Relaxed point defects in Lu3AlO6 (R-3)

Each is one defect in a periodic cell, named by the atoms that it adds and removes. Nearby atoms may have rearranged, and its site needn't be the most stable one. Unless it was free, the lattice is the bulk crystal's, which may come from another functional.

O in place of one Lu atom (Al8Lu23O49, charge -1), loosely relaxed in r2SCAN:
80
Lattice="0 0 -10.4285 -9.06 5.2308 -3.4762 9.06 5.2308 -3.4762" pbc="T T T"
O 0.592 8.995 -16.258
Al 4.528 7.836 -15.618
Lu -1.368 8.705 -15.248
O 2.878 8.029 -14.635
O -5.181 4.151 -13.174
O -0.976 9.109 -13.13
O 7.493 5.289 -12.896
O 0.598 3.81 -12.76
O -1.522 5.429 -12.781
O 0.987 6.421 -12.766
Lu 5.469 5.687 -12.581
Lu 2.359 8.128 -12.567
Lu -3.703 5.721 -12.527
Al 0.073 10.268 -12.05
Lu -6.852 4.908 -11.801
Lu 2.294 4.889 -11.803
Lu -0.815 7.266 -11.768
Lu -1.367 3.463 -11.736
O -5.489 6.625 -11.566
O 3.695 6.642 -11.59
O -2.991 7.615 -11.595
O 2.862 2.82 -11.2
O -3.514 3.925 -11.113
O 5.566 3.937 -11.126
O 0.72 8.829 -11.133
Al -4.54 7.839 -10.46
Al -0.021 0.072 -10.399
Al 4.492 7.841 -10.342
O -0.982 4.169 -9.821
O 1.694 5.076 -9.775
O -7.42 4.961 -9.695
O -0.655 6.849 -9.679
O 1.054 1.139 -9.377
O -3.928 6.401 -9.285
O 5.089 6.423 -9.208
O 3.017 8.05 -9.24
Lu 2.161 2.916 -9.087
Lu 5.945 4.391 -9.062
Lu -3.001 4.394 -9.04
Lu 0.84 8.354 -9.027
Al 0.014 5.252 -8.699
Lu -5.91 6.043 -8.36
Lu 3.095 6.009 -8.297
Lu -2.286 7.546 -8.299
O -0.941 9.267 -8.18
O -5.034 3.999 -8.113
O 3.96 4.002 -8.148
O -2.923 2.318 -7.996
O 0.823 3.914 -7.664
O 7.469 5.494 -7.715
O 1.028 6.612 -7.684
O -1.43 2.496 -7.614
O -1.648 5.508 -7.644
O -1.006 1.722 -6.467
O -5.551 6.506 -6.283
O 3.516 6.485 -6.223
O -2.864 7.629 -6.202
O 3.004 2.803 -5.798
O -3.599 3.839 -5.783
O 5.47 3.831 -5.836
Lu 0.793 3.155 -5.734
Lu -2.237 5.573 -5.586
Lu 6.828 5.567 -5.585
Lu 1.408 6.989 -5.603
Al -4.524 7.841 -5.21
Lu -2.359 2.337 -4.754
Lu -5.393 4.741 -4.818
Lu 3.688 4.698 -4.845
O -7.544 5.032 -4.712
O 1.517 4.968 -4.657
O -0.945 4.004 -4.645
O -0.558 6.638 -4.63
O 0.939 1.312 -4.332
O -3.909 6.297 -4.191
O 5.166 6.287 -4.204
Al 0.015 5.201 -3.49
O 3.941 4.146 -2.769
O -2.895 2.407 -2.711
Lu 1.394 1.775 -2.188
O -0.561 1.439 -1.223

O in place of one Lu atom (Al8Lu23O49, charge -3), loosely relaxed in r2SCAN:
80
Lattice="0 0 -10.4285 -9.06 5.2308 -3.4762 9.06 5.2308 -3.4762" pbc="T T T"
O 0.564 8.997 -16.224
Lu -1.414 8.712 -15.269
O 2.83 8.026 -14.655
O -3.888 6.289 -14.594
O 5.111 6.307 -14.618
O -5.192 4.136 -13.171
O 3.916 4.159 -13.184
O -1.046 9.085 -13.165
O 7.471 5.29 -12.924
O -1.548 5.422 -12.779
O 0.918 6.431 -12.757
O 0.56 3.791 -12.742
Lu 2.288 8.168 -12.574
Lu -3.712 5.698 -12.508
Lu 5.467 5.806 -12.525
Al 4.541 2.632 -12.167
Al -0.031 10.434 -12.133
Lu -6.87 4.907 -11.792
Lu 2.252 4.901 -11.823
Lu -0.861 7.314 -11.807
Lu -1.394 3.447 -11.739
O -5.485 6.61 -11.563
O 3.525 6.628 -11.58
O -3.03 7.596 -11.572
O 2.902 2.851 -11.188
O 0.641 8.889 -11.214
O -3.54 3.903 -11.12
O 5.542 3.95 -11.138
Al -0.031 0.026 -10.415
Al -4.563 7.815 -10.414
Al 4.496 7.828 -10.435
O -0.998 4.2 -9.833
O 1.642 5.026 -9.759
O -7.41 5.015 -9.703
O -0.681 6.878 -9.715
O 1.163 1.086 -9.539
O -3.947 6.387 -9.263
O 3.015 8.04 -9.264
O 5.05 6.382 -9.248
Lu 2.238 2.874 -9.118
Lu 0.836 8.406 -9.132
Lu -3.015 4.294 -9.005
Lu 5.909 4.367 -9.047
Al -0.046 5.365 -8.779
Lu 3.06 6.02 -8.319
Lu -5.929 6.051 -8.296
Lu -2.312 7.535 -8.296
O -0.932 9.24 -8.166
O -3.126 2.401 -8.08
O -5.161 4.041 -8.082
O 3.934 3.996 -8.111
O 0.557 2.929 -7.77
O -1.664 5.507 -7.658
O 1.003 6.727 -7.736
O 7.32 5.324 -7.581
O 0.864 4.388 -7.422
O -5.505 6.511 -6.215
O 3.477 6.475 -6.236
O -2.875 7.614 -6.203
O -0.72 1.441 -5.978
O 2.981 2.8 -5.783
O -3.599 3.824 -5.789
O 5.428 3.804 -5.773
Lu 0.742 2.993 -5.639
Lu -2.247 5.542 -5.585
Lu 1.368 6.97 -5.621
Lu 6.783 5.546 -5.527
Al 4.509 7.822 -5.203
Lu -2.324 2.234 -4.842
Lu -5.371 4.704 -4.827
Lu 3.646 4.693 -4.814
O -7.532 4.979 -4.747
O -0.972 3.994 -4.628
O 1.504 4.987 -4.579
O -0.59 6.636 -4.637
O 1.062 1.266 -4.123
Al -0.012 5.193 -3.487
O -2.904 2.381 -2.734
Lu 1.415 1.764 -2.072
O -0.584 1.42 -1.204

O in place of one Lu atom (Al8Lu23O49, charge -5), loosely relaxed in r2SCAN:
80
Lattice="0 0 -10.4285 -9.06 5.2308 -3.4762 9.06 5.2308 -3.4762" pbc="T T T"
O 0.555 8.936 -16.295
Lu -1.397 8.665 -15.283
O 2.808 8.018 -14.64
Al -0.03 5.193 -13.836
O -5.222 4.201 -13.184
O -1.067 9.1 -13.198
O 7.459 5.237 -12.93
O -1.604 5.414 -12.813
O 0.47 3.739 -12.663
Lu 5.447 5.762 -12.575
O 0.818 6.456 -12.602
Lu 2.24 8.13 -12.567
Lu -3.757 5.711 -12.529
Al -4.534 2.634 -12.177
Lu 2.243 4.861 -11.955
Lu -1.451 3.415 -11.771
Lu -6.908 4.86 -11.823
Lu -0.921 7.339 -11.783
O -5.554 6.583 -11.579
O 3.516 6.58 -11.633
O -3.083 7.583 -11.605
O 2.862 2.83 -11.216
O 5.538 3.91 -11.167
O 0.593 8.9 -11.207
O -3.602 3.904 -11.147
Al -4.608 7.773 -10.45
Al 4.461 7.753 -10.434
O -1.136 4.228 -9.917
O 1.624 5.012 -9.813
O -7.424 4.971 -9.721
O -0.762 6.849 -9.736
O 1.068 1.067 -9.505
O -3.96 6.338 -9.285
O 5.046 6.364 -9.252
O 2.982 7.99 -9.27
Lu 2.094 2.884 -9.128
Lu 5.861 4.362 -9.095
Lu 0.799 8.337 -9.13
Lu -3.069 4.259 -9.007
Al -0.062 5.185 -8.78
Lu -5.976 6.006 -8.294
Lu -2.331 7.487 -8.323
O 3.915 3.921 -8.201
Lu 2.986 5.932 -8.211
O -0.982 9.229 -8.218
O -3.152 2.353 -8.088
O -5.198 3.99 -8.068
O 0.456 3.612 -7.929
O 0.852 6.655 -7.8
O 7.319 5.363 -7.672
O -1.717 5.441 -7.649
O 2.039 4.93 -6.469
O 3.664 6.718 -6.298
O -5.527 6.466 -6.219
O -2.858 7.568 -6.21
O -0.61 1.503 -6.083
Lu 0.822 3.201 -5.895
O 3.006 2.685 -5.769
O -3.599 3.798 -5.791
O 5.424 3.78 -5.847
Lu -2.246 5.519 -5.574
Lu 6.761 5.541 -5.609
Lu 1.417 6.822 -5.639
Al -0.015 0.014 -5.22
Al -4.537 7.836 -5.243
Lu 3.602 4.726 -4.951
Lu -2.25 2.23 -4.926
Lu -5.396 4.656 -4.853
O -0.872 4.017 -4.691
O -7.561 4.946 -4.747
O -0.557 6.603 -4.627
O -3.907 6.27 -4.194
O 5.152 6.31 -4.231
O 1.038 1.224 -4.125
O 1.647 5.064 -4.077
Al 8.999 5.212 -3.491
O -2.829 2.42 -2.799
O 3.974 4.095 -2.81
Lu 1.371 1.73 -2.096
O -0.623 1.379 -1.215

O in place of one Lu atom (Al8Lu23O49, charge -2, atomic moments summing to 0.9 μB), loosely relaxed in r2SCAN:
80
Lattice="0 0 -10.4285 -9.06 5.2308 -3.4762 9.06 5.2308 -3.4762" pbc="T T T"
O 0.57 8.998 -16.241
Al 4.513 7.833 -15.631
Lu -1.41 8.714 -15.271
O 2.835 8.033 -14.653
O -3.882 6.299 -14.597
Al 9.017 5.25 -13.907
O -5.194 4.148 -13.168
O 3.906 4.167 -13.172
O -1.031 9.098 -13.164
O 7.478 5.292 -12.922
O 0.575 3.788 -12.759
O -1.544 5.427 -12.779
O 0.929 6.426 -12.759
Lu 2.298 8.16 -12.569
Lu -3.712 5.713 -12.512
Lu 5.474 5.821 -12.524
Al 4.543 2.636 -12.157
Al 0.01 10.401 -12.136
Lu -1.393 3.451 -11.75
Lu -6.866 4.905 -11.796
Lu 2.254 4.9 -11.801
Lu -0.857 7.312 -11.812
O -5.498 6.626 -11.572
O 3.525 6.627 -11.56
O -3.028 7.615 -11.581
O 0.653 8.88 -11.193
O 2.903 2.851 -11.147
O -3.534 3.911 -11.131
O 5.548 3.958 -11.139
Al 4.497 7.839 -10.436
O -0.99 4.173 -9.834
O -7.408 5.019 -9.698
O 1.64 5.015 -9.725
O -0.682 6.872 -9.719
O 1.146 1.101 -9.545
O -3.947 6.394 -9.278
O 3.015 8.051 -9.254
O 5.064 6.397 -9.242
Lu 2.207 2.885 -9.1
Lu 5.911 4.376 -9.061
Lu 0.836 8.384 -9.107
Lu -3.019 4.286 -9.014
Al -0.07 5.357 -8.794
Lu 3.085 6.041 -8.322
Lu -5.901 6.052 -8.292
Lu -2.324 7.539 -8.304
O -0.942 9.243 -8.183
O -3.118 2.406 -8.068
O -5.156 4.044 -8.081
O 3.919 4.005 -8.123
O 0.449 2.746 -7.702
O -1.67 5.509 -7.667
O 0.994 6.632 -7.725
O 7.37 5.393 -7.636
O 0.743 4.18 -7.479
Al 4.496 2.596 -6.949
O -5.514 6.523 -6.209
O 3.482 6.487 -6.238
O -2.878 7.623 -6.208
O -0.712 1.453 -5.993
O 2.986 2.813 -5.782
O -3.605 3.841 -5.785
O 5.436 3.825 -5.802
Lu -2.244 5.558 -5.589
Lu 6.789 5.563 -5.555
Lu 1.375 6.975 -5.621
Lu 0.789 3.007 -5.534
Lu -2.353 2.286 -4.837
Lu -5.372 4.72 -4.82
Lu 3.665 4.707 -4.812
O -7.539 4.977 -4.727
O -0.967 3.997 -4.625
O 1.504 4.986 -4.607
O -0.583 6.64 -4.635
O 5.13 6.311 -4.199
O 1.062 1.267 -4.127
Al -0.009 5.207 -3.484
O -2.911 2.393 -2.754
Lu 1.421 1.764 -2.056
O -0.588 1.42 -1.216

O in place of one Lu atom (Al8Lu23O49, charge -4, atomic moments summing to 0.9 μB), loosely relaxed in r2SCAN:
80
Lattice="0 0 -10.4285 -9.06 5.2308 -3.4762 9.06 5.2308 -3.4762" pbc="T T T"
O 0.553 8.938 -16.288
Lu -1.408 8.676 -15.291
O 2.797 8.004 -14.655
Al -0.036 5.194 -13.842
O -5.217 4.162 -13.18
O -1.059 9.111 -13.208
O 7.452 5.245 -12.938
O -1.592 5.411 -12.787
O 0.488 3.749 -12.676
Lu 5.441 5.766 -12.573
O 0.841 6.442 -12.64
Lu 2.248 8.133 -12.58
Lu -3.749 5.694 -12.522
Lu 2.241 4.863 -11.914
Lu -1.447 3.411 -11.763
Lu -6.909 4.857 -11.821
Lu -0.908 7.341 -11.805
O -5.544 6.585 -11.585
O 3.512 6.585 -11.619
O -3.07 7.582 -11.613
O 2.87 2.827 -11.192
O 5.532 3.916 -11.171
O 0.601 8.914 -11.224
O -3.588 3.883 -11.137
Al -4.587 7.774 -10.452
Al 4.466 7.769 -10.442
O -1.071 4.151 -9.865
O 1.627 5.007 -9.793
O -0.747 6.841 -9.755
O -7.415 4.985 -9.722
O 1.041 1.097 -9.462
O -3.949 6.336 -9.294
O 5.039 6.366 -9.252
O 2.984 8.011 -9.275
Lu 2.136 2.879 -9.119
Lu 5.874 4.359 -9.097
Lu 0.798 8.379 -9.146
Lu -3.055 4.254 -9.009
Al -0.066 5.26 -8.798
Lu -5.951 6.003 -8.293
Lu 3.004 5.961 -8.266
Lu -2.328 7.496 -8.327
O 3.928 3.934 -8.197
O -0.978 9.234 -8.217
O -3.145 2.35 -8.085
O -5.186 3.988 -8.083
O 0.522 3.721 -7.813
O 0.866 6.697 -7.822
O 7.329 5.37 -7.674
O -1.691 5.457 -7.66
O 1.92 4.843 -6.611
O 3.583 6.615 -6.266
O -5.529 6.467 -6.213
O -2.868 7.569 -6.218
O -0.617 1.521 -6.09
O 3.022 2.69 -5.765
O -3.602 3.803 -5.801
O 5.427 3.782 -5.845
Lu 0.811 3.133 -5.732
Lu 1.375 6.832 -5.673
Lu -2.252 5.519 -5.583
Lu 6.762 5.538 -5.607
Al -0.019 0.016 -5.236
Al -4.533 7.832 -5.239
Al 4.503 7.831 -5.223
Lu -2.276 2.231 -4.919
Lu 3.605 4.691 -4.927
Lu -5.386 4.664 -4.842
O -0.911 4.007 -4.656
O -7.554 4.967 -4.72
O -0.574 6.603 -4.629
O 1.602 5.025 -4.203
O -3.9 6.265 -4.185
O 5.129 6.284 -4.233
O 1.049 1.273 -4.148
Al 8.998 5.229 -3.483
O -2.871 2.4 -2.793
O 3.945 4.095 -2.81
Lu 1.382 1.739 -2.096
O -0.616 1.384 -1.222

O in place of one Al atom (Al7Lu24O49, charge +1), loosely relaxed in r2SCAN:
80
Lattice="0 0 -10.4285 -9.06 5.2308 -3.4762 9.06 5.2308 -3.4762" pbc="T T T"
O 0.575 9.035 -16.25
Lu -1.429 8.661 -15.352
O 5.169 6.327 -14.598
O 2.863 8.095 -14.639
Al -0.005 5.24 -13.908
O -5.161 4.174 -13.192
O 3.876 4.174 -13.159
O -1.071 9.061 -13.243
O 7.524 5.435 -12.78
O -1.518 5.462 -12.777
O 0.958 6.435 -12.81
O 0.566 3.826 -12.739
Lu -3.682 5.773 -12.555
Lu 5.345 5.747 -12.52
Lu 2.285 8.191 -12.521
Al 4.522 2.618 -12.162
Al -4.542 2.639 -12.142
Lu -6.792 4.907 -11.871
Lu -1.421 3.487 -11.818
Lu 2.222 4.925 -11.766
Lu -0.783 7.352 -11.756
O -5.47 6.646 -11.598
O 3.579 6.653 -11.569
O -2.99 7.638 -11.558
O 5.554 3.933 -11.165
O -3.524 3.974 -11.152
O 2.867 2.848 -11.135
O 0.79 8.649 -11.087
O -7.263 5.053 -9.764
O -1.031 3.922 -9.743
O 1.641 5.007 -9.673
O -0.671 6.744 -9.676
O 0.951 1.208 -9.309
O -3.977 6.434 -9.265
O 5.098 6.418 -9.294
O 3.031 8.053 -9.208
Lu 2.297 2.947 -9.061
Lu -3.165 4.412 -9.073
Lu 5.907 4.38 -9.06
Lu 0.851 8.322 -9.044
Al -0.022 5.237 -8.68
Lu -0.854 2.151 -8.527
Lu -5.948 6.108 -8.284
Lu 3.122 6.073 -8.285
Lu -2.293 7.514 -8.327
O -2.974 2.407 -8.074
O 3.951 4.044 -8.104
O -5.103 4.063 -8.073
O -0.951 9.248 -8.106
O 0.565 3.607 -7.678
O -1.683 5.422 -7.68
O 7.144 5.479 -7.643
O 1.006 6.51 -7.641
Al 0.004 10.442 -6.983
Al -4.541 2.622 -6.931
Al 4.535 2.624 -6.946
O -0.573 1.284 -6.301
O -2.885 7.622 -6.25
O -5.546 6.531 -6.208
O 3.518 6.53 -6.206
O 3.019 2.868 -5.824
O -3.593 3.82 -5.77
O 5.467 3.832 -5.768
O -0.11 0.254 -5.664
Lu 0.892 3.208 -5.579
Lu -2.251 5.547 -5.603
Lu 1.405 7.012 -5.585
Lu 6.804 5.556 -5.544
Lu -5.373 4.733 -4.835
Lu 3.711 4.736 -4.809
Lu -2.376 2.295 -4.744
O -0.955 3.973 -4.656
O -0.584 6.642 -4.662
O -7.544 5.024 -4.636
O 1.524 5.021 -4.643
O 1.107 1.574 -4.189
O -3.882 6.315 -4.204
O -2.903 2.431 -2.722
Lu 1.404 1.803 -2.088
O -0.59 1.454 -1.117

O in place of one Al atom (Al7Lu24O49, charge -1), loosely relaxed in r2SCAN:
80
Lattice="0 0 -10.4285 -9.06 5.2308 -3.4762 9.06 5.2308 -3.4762" pbc="T T T"
O 0.601 9.027 -16.249
Lu -1.414 8.653 -15.339
O 2.894 8.015 -14.647
O -1.195 8.793 -13.29
O -1.538 5.447 -12.767
O 7.528 5.456 -12.778
O 0.938 6.506 -12.76
O 0.558 3.87 -12.675
Lu -3.703 5.731 -12.579
Lu 5.354 5.744 -12.553
Lu 2.301 8.258 -12.597
Lu -1.406 3.459 -11.806
Lu -6.78 4.91 -11.816
Lu 2.238 4.944 -11.806
Lu -0.891 7.3 -11.814
O -5.46 6.654 -11.679
O 3.578 6.661 -11.608
O -3.03 7.605 -11.566
O 2.887 2.868 -11.161
O -3.526 3.927 -11.188
O 5.505 3.949 -11.235
O -0.129 10.347 -11.059
O 0.456 8.963 -11.032
Al 4.528 7.846 -10.458
Al 0.022 0.019 -10.405
O -7.071 5.019 -9.77
O -1.041 3.946 -9.75
O 1.679 5.061 -9.733
O -0.62 6.789 -9.68
O 0.952 1.214 -9.275
O -3.967 6.43 -9.312
O 5.136 6.386 -9.303
O 2.991 8.046 -9.29
Lu 5.965 4.309 -9.191
Lu 2.289 2.955 -9.091
Lu -3.164 4.394 -9.105
Lu 0.835 8.318 -8.924
Al 0.001 5.228 -8.724
Lu -0.857 2.146 -8.348
Lu 3.157 6.059 -8.327
Lu -5.963 6.153 -8.33
Lu -2.313 7.498 -8.343
O -3.046 2.413 -8.175
O 3.99 4.042 -8.178
O -0.953 9.228 -8.051
O -5.109 4.065 -8.048
O 0.668 3.724 -7.77
O -1.684 5.429 -7.703
O 1.029 6.536 -7.655
O 7.414 5.178 -7.584
Al 4.527 2.626 -7
O -0.809 1.84 -6.3
O -2.894 7.6 -6.27
O -5.504 6.487 -6.186
O 3.53 6.491 -6.247
O 3.013 2.882 -5.936
O -3.572 3.784 -5.79
O 5.478 3.835 -5.8
Lu 0.783 3.156 -5.644
Lu -2.241 5.534 -5.617
Lu 1.422 6.991 -5.581
Lu 6.805 5.544 -5.464
Al -4.537 7.836 -5.245
Al 4.533 7.821 -5.237
Lu -2.275 2.282 -4.862
Lu -5.356 4.714 -4.869
Lu 3.665 4.692 -4.854
O -0.566 6.62 -4.708
O -0.973 4.034 -4.57
O -7.528 5.019 -4.62
O 1.519 5.023 -4.607
O -3.86 6.294 -4.21
O 5.158 6.287 -4.2
O 1.271 1.772 -4.135
Al -0.006 5.236 -3.481
O -5.147 4.119 -2.789
O 3.865 4.152 -2.786
O -2.839 2.318 -2.745
Lu 1.438 1.827 -2.091
O -0.564 1.431 -1.136

O in place of one Al atom (Al7Lu24O49, charge -3), loosely relaxed in r2SCAN:
80
Lattice="0 0 -10.4285 -9.06 5.2308 -3.4762 9.06 5.2308 -3.4762" pbc="T T T"
O 0.593 9.032 -16.259
Al -4.514 7.85 -15.625
Lu -1.406 8.677 -15.314
O 2.87 8.035 -14.682
O -3.849 6.312 -14.594
O 5.107 6.324 -14.576
Al 0.006 5.233 -13.904
O -1.193 8.589 -13.287
O -5.122 4.176 -13.173
O 3.854 4.156 -13.182
O 7.491 5.437 -12.942
O 0.986 6.423 -12.834
O 0.581 3.843 -12.678
O -1.5 5.439 -12.741
Lu 5.353 5.747 -12.506
Lu -3.645 5.792 -12.514
Lu 2.293 8.249 -12.545
Al -4.538 2.637 -12.115
Lu -1.385 3.481 -11.76
Lu -6.778 4.913 -11.81
Lu 2.246 4.938 -11.777
Lu -0.751 7.29 -11.728
O -5.434 6.665 -11.64
O 3.569 6.661 -11.567
O -2.959 7.629 -11.452
O 5.523 3.966 -11.218
O 2.898 2.856 -11.131
O -3.534 4.001 -11.098
O 0.828 8.582 -11.05
O 7.928 5.784 -10.198
O -7.022 5.033 -9.775
O -1.031 3.9 -9.695
O 1.677 5.019 -9.698
O -0.656 6.702 -9.602
O 0.957 1.208 -9.304
O 5.106 6.431 -9.32
O -3.963 6.432 -9.243
O 3.054 8.044 -9.167
Lu 2.325 2.945 -9.06
Lu 6.135 4.401 -9.102
Lu -3.149 4.407 -9.029
Lu 0.875 8.287 -9.021
Al 0.006 5.192 -8.658
Lu -0.865 2.059 -8.361
Lu 3.191 6.031 -8.307
Lu -5.958 6.126 -8.301
Lu -2.282 7.498 -8.316
O -3.04 2.415 -8.165
O 4.033 4.038 -8.144
O -0.916 9.217 -8.131
O -5.094 4.059 -8
O 0.665 3.64 -7.722
O -1.661 5.398 -7.632
O 1.056 6.478 -7.639
O 7.038 5.493 -7.509
Al 4.564 2.647 -6.951
Al -4.529 2.617 -6.928
O -0.933 1.954 -6.222
O -5.489 6.507 -6.16
O 3.552 6.498 -6.238
O -2.868 7.598 -6.234
O 3.015 2.879 -5.889
O -3.588 3.82 -5.755
O 5.454 3.811 -5.677
Lu 0.83 3.132 -5.577
Lu -2.237 5.525 -5.575
Lu 1.421 6.999 -5.583
Lu 6.789 5.556 -5.474
Lu -5.356 4.73 -4.822
Lu 3.679 4.718 -4.818
Lu -2.406 2.27 -4.669
O -0.552 6.604 -4.738
O -0.964 4.003 -4.552
O -7.522 5.014 -4.643
O 1.517 4.991 -4.644
O 1.217 1.655 -4.131
Al -9.037 5.223 -3.518
O -2.889 2.464 -2.594
Lu 1.441 1.819 -2.095
O -0.543 1.447 -1.172

O in place of one Al atom (Al7Lu24O49, charge -5), loosely relaxed in r2SCAN:
80
Lattice="0 0 -10.4285 -9.06 5.2308 -3.4762 9.06 5.2308 -3.4762" pbc="T T T"
O 0.554 9.048 -16.281
Lu -1.438 8.782 -15.272
O 2.848 8.055 -14.687
O 5.063 6.359 -14.532
Al 0.024 5.278 -13.853
O 7.393 5.403 -13.334
O -5.128 4.173 -13.159
O -1.117 8.574 -13.231
O 1.011 6.427 -12.77
O -1.482 5.462 -12.664
O 0.61 3.863 -12.649
Lu -3.638 5.794 -12.501
Lu 2.323 8.245 -12.537
Lu 5.438 5.681 -12.37
Al -4.526 2.63 -12.1
Lu -6.796 4.917 -11.831
Lu 2.295 4.926 -11.762
Lu -1.361 3.477 -11.746
Lu -0.74 7.301 -11.681
O -5.445 6.66 -11.642
O 3.585 6.664 -11.545
O -2.958 7.62 -11.44
O 2.822 2.793 -11.129
O 5.346 3.769 -11.139
O -3.529 4.017 -11.093
O 0.872 8.587 -11.038
O 7.123 5.455 -10.913
O -7.034 5.029 -9.791
O -1.02 3.875 -9.667
O 1.704 5.028 -9.699
O -0.632 6.678 -9.575
O 0.891 1.193 -9.269
O 5.109 6.462 -9.281
Lu 6.17 4.433 -9.165
O -3.948 6.455 -9.234
O 3.084 8.046 -9.158
Lu 2.296 2.938 -9.046
Lu -3.118 4.43 -9.028
Lu 0.918 8.262 -9.022
Al 0.024 5.172 -8.647
Lu 3.222 6.025 -8.293
Lu -5.958 6.136 -8.333
Lu -2.26 7.512 -8.293
O -0.86 9.192 -8.273
Lu -0.928 1.957 -8.191
O -3.08 2.488 -8.181
O 4.035 4.033 -8.152
O -5.099 4.085 -7.991
O 0.712 3.692 -7.718
O -1.64 5.407 -7.61
O 1.077 6.479 -7.626
O 7.04 5.473 -7.486
Al -4.503 2.635 -6.921
Al 4.581 2.681 -6.947
O -0.788 2.091 -6.155
O -5.47 6.473 -6.176
O 3.551 6.507 -6.226
O -2.854 7.596 -6.227
O 3.037 2.903 -5.893
O -3.546 3.827 -5.756
Lu 0.821 3.211 -5.566
O 5.46 3.824 -5.649
Lu 1.406 7.026 -5.58
Lu -2.204 5.543 -5.544
Lu 6.779 5.582 -5.408
Al -4.543 7.788 -5.203
Lu -5.323 4.706 -4.818
Lu 3.695 4.742 -4.773
Lu -2.286 2.245 -4.722
O -0.535 6.644 -4.686
O -7.487 5.012 -4.632
O 1.545 5.065 -4.589
O -0.95 4.083 -4.445
O 1.26 1.698 -4.155
O -3.84 6.246 -4.165
Al -9.042 5.231 -3.581
O 3.851 4.109 -2.746
O -2.871 2.468 -2.59
Lu 1.454 1.815 -2.127
O -0.484 1.462 -1.272

O in place of one Al atom (Al7Lu24O49, charge -2, atomic moments summing to 0.9 μB), loosely relaxed in r2SCAN:
80
Lattice="0 0 -10.4285 -9.06 5.2308 -3.4762 9.06 5.2308 -3.4762" pbc="T T T"
O 0.593 9.035 -16.254
Al -4.514 7.853 -15.623
Lu -1.407 8.68 -15.348
O 2.872 8.035 -14.676
O -3.841 6.32 -14.596
O 5.121 6.324 -14.58
Al 0.01 5.229 -13.898
O -1.115 8.732 -13.262
O -5.124 4.173 -13.176
O 3.86 4.165 -13.169
O 7.501 5.441 -12.917
O 0.982 6.431 -12.827
O 0.578 3.846 -12.681
O -1.498 5.448 -12.749
Lu 5.354 5.748 -12.513
Lu -3.651 5.774 -12.523
Lu 2.295 8.255 -12.541
Al -4.539 2.634 -12.122
Lu -1.394 3.477 -11.771
Lu -6.77 4.91 -11.808
Lu 2.243 4.944 -11.768
Lu -0.745 7.3 -11.716
O -5.429 6.666 -11.639
O 3.581 6.663 -11.564
O -2.954 7.629 -11.486
O 5.553 3.961 -11.201
O 2.902 2.864 -11.123
O -3.53 3.989 -11.103
O 0.823 8.592 -11.049
O 7.782 5.71 -10.232
O -7.049 5.04 -9.776
O -1.03 3.897 -9.7
O 1.665 5.014 -9.684
O -0.659 6.706 -9.62
O 0.958 1.207 -9.295
O -3.962 6.431 -9.256
O 5.097 6.432 -9.304
O 3.053 8.051 -9.168
Lu 2.326 2.945 -9.056
Lu 6.054 4.396 -9.064
Lu -3.16 4.406 -9.034
Lu 0.879 8.296 -9.018
Al 0.004 5.204 -8.655
Lu -0.846 2.1 -8.434
Lu 3.17 6.046 -8.296
Lu -5.965 6.12 -8.296
Lu -2.284 7.501 -8.314
O -3.008 2.409 -8.132
O 4.015 4.041 -8.131
O -0.919 9.222 -8.125
O -5.087 4.058 -8.003
O 0.629 3.63 -7.706
O -1.665 5.401 -7.643
O 1.038 6.485 -7.633
O 7.049 5.49 -7.53
Al -4.529 2.62 -6.92
Al 4.561 2.636 -6.95
O -0.848 1.737 -6.228
O -5.488 6.516 -6.162
O 3.544 6.498 -6.229
O -2.862 7.607 -6.237
O 3.019 2.876 -5.882
O -3.575 3.819 -5.754
O 5.46 3.81 -5.696
Lu 0.858 3.14 -5.572
Lu -2.235 5.536 -5.579
Lu 1.42 7.002 -5.576
Lu 6.793 5.556 -5.486
Lu -5.352 4.735 -4.823
Lu 3.691 4.719 -4.813
Lu -2.397 2.271 -4.674
O -0.563 6.624 -4.692
O -0.954 3.987 -4.59
O -7.519 5.018 -4.637
O 1.518 4.993 -4.644
O 1.202 1.653 -4.134
Al -9.032 5.219 -3.519
O -2.888 2.459 -2.622
Lu 1.444 1.818 -2.093
O -0.546 1.45 -1.156
